Relaxed crystal structures

RbSb4F13 (I4/m), relaxed in HSE06+D3:
{"group": "I4/m", "cell": {"a": 10.068, "c": 5.867}, "sites": [["Rb", "2a", 0, 0, 0], ["Sb", "8h", 0.2255, 0.5, 0], ["F", "2b", 0, 0, 0.5], ["F", "8h", 0.0692, 0.6155, 0], ["F", "16i", 0.114, 0.2077, 0.2632]]}

SbF3 (Ama2), relaxed in HSE06+D3:
{"group": "Ama2", "cell": {"a": 7.149, "b": 7.372, "c": 4.926}, "sites": [["Sb", "4b", 0.25, 0.2099, 0], ["F", "4b", 0.25, 0.4562, 0.8527], ["F", "8c", 0.4325, 0.2967, 0.2661]]}

KSb4F13 (I4/m), relaxed in HSE06+D3:
{"group": "I4/m", "cell": {"a": 10.047, "c": 5.634}, "sites": [["K", "2a", 0, 0, 0], ["Sb", "8h", 0.2276, 0.4971, 0], ["F", "2b", 0, 0, 0.5], ["F", "8h", 0.0721, 0.6153, 0], ["F", "16i", 0.1114, 0.2036, 0.2543]]}

SbF3 (Imm2), relaxed in HSE06+D3:
{"group": "Imm2", "cell": {"a": 4.034, "b": 6.635, "c": 4.888}, "sites": [["Sb", "2a", 0, 0, 0], ["F", "2b", 0, 0.5, 0.362], ["F", "4d", 0, 0.2158, 0.7354]]}

SbF3 (Pmmn), relaxed in HSE06+D3:
{"group": "Pmmn", "origin": 1, "cell": {"a": 4.131, "b": 7.661, "c": 4.288}, "sites": [["Sb", "2a", 0, 0, 0.0597], ["F", "2b", 0, 0.5, 0.0599], ["F", "4e", 0, 0.1816, 0.7519]]}

SbF3 (Cmcm), relaxed in HSE06+D3:
{"group": "Cmcm", "cell": {"a": 5.46, "b": 6.595, "c": 6.65}, "sites": [["Sb", "4c", 0, 0.0764, 0.25], ["F", "4c", 0, 0.7838, 0.25], ["F", "8e", 0.2375, 0, 0]]}

SbF3 (C2/c), relaxed in r2SCAN+rVV10:
{"group": "C2/c", "cell": {"a": 7.609, "b": 4.519, "c": 8.4, "beta": 104.86}, "sites": [["Sb", "4e", 0, 0.0922, 0.25], ["F", "4a", 0, 0, 0], ["F", "8f", 0.1802, 0.7799, 0.2977]]}

SbF3 (C2/c), relaxed in HSE06+D3:
{"group": "C2/c", "cell": {"a": 7.64, "b": 4.657, "c": 8.432, "beta": 102.22}, "sites": [["Sb", "4e", 0, 0.0795, 0.25], ["F", "4a", 0, 0, 0], ["F", "8f", 0.1768, 0.7776, 0.2889]]}

SbF3 (Pnma), relaxed in HSE06+D3:
{"group": "Pnma", "cell": {"a": 7.375, "b": 6.98, "c": 4.93}, "sites": [["Sb", "4c", 0.2072, 0.25, 0.1032], ["F", "4c", 0.451, 0.25, 0.9608], ["F", "8d", 0.2007, 0.5632, 0.8719]]}

SbF3 (C2/c), relaxed in HSE06+D3:
{"group": "C2/c", "cell": {"a": 8.433, "b": 8.795, "c": 8.86, "beta": 125.2}, "sites": [["Sb", "8f", 0.2795, 0.8494, 0.2934], ["F", "8f", 0.1217, 0.8661, 0.0325], ["F", "8f", 0.306, 0.0716, 0.3186], ["F", "4e", 0, 0.8688, 0.25], ["F", "4e", 0, 0.3768, 0.25]]}

SbF3 (P21/m), relaxed in r2SCAN+rVV10:
{"group": "P2_1/m", "cell": {"a": 4.174, "b": 7.401, "c": 4.303, "beta": 113.63}, "sites": [["Sb", "2e", 0.1081, 0.25, 0.4925], ["F", "2e", 0.9801, 0.25, 0.8932], ["F", "4f", 0.2796, 0.5758, 0.6991]]}

SbF3 (C2221), relaxed in r2SCAN+rVV10:
{"group": "C222_1", "cell": {"a": 7.591, "b": 4.549, "c": 7.645}, "sites": [["Sb", "4b", 0, 0.1235, 0.25], ["F", "4a", 0.1012, 0, 0], ["F", "8c", 0.1656, 0.8224, 0.3211]]}

SbF3 (C2), relaxed in r2SCAN+rVV10:
{"group": "C2", "cell": {"a": 7.673, "b": 4.377, "c": 8.346, "beta": 108.64}, "sites": [["Sb", "4c", 0.9451, 0, 0.2379], ["F", "4c", 0.2062, 0.9328, 0.32], ["F", "4c", 1.0063, 0.4291, 0.2146], ["F", "2a", 0, -0.0357, 0], ["F", "2b", 0, 0.081, 0.5]]}

SbF3 (C2), relaxed in HSE06+D3:
{"group": "C2", "cell": {"a": 7.881, "b": 4.457, "c": 8.304, "beta": 99.69}, "sites": [["Sb", "4c", 0.956, 0, 0.2469], ["F", "4c", 0.1983, 0.9163, 0.2984], ["F", "4c", 0.0182, 0.4112, 0.2118], ["F", "2a", 0, 0.9555, 0], ["F", "2b", 0, 0.119, 0.5]]}
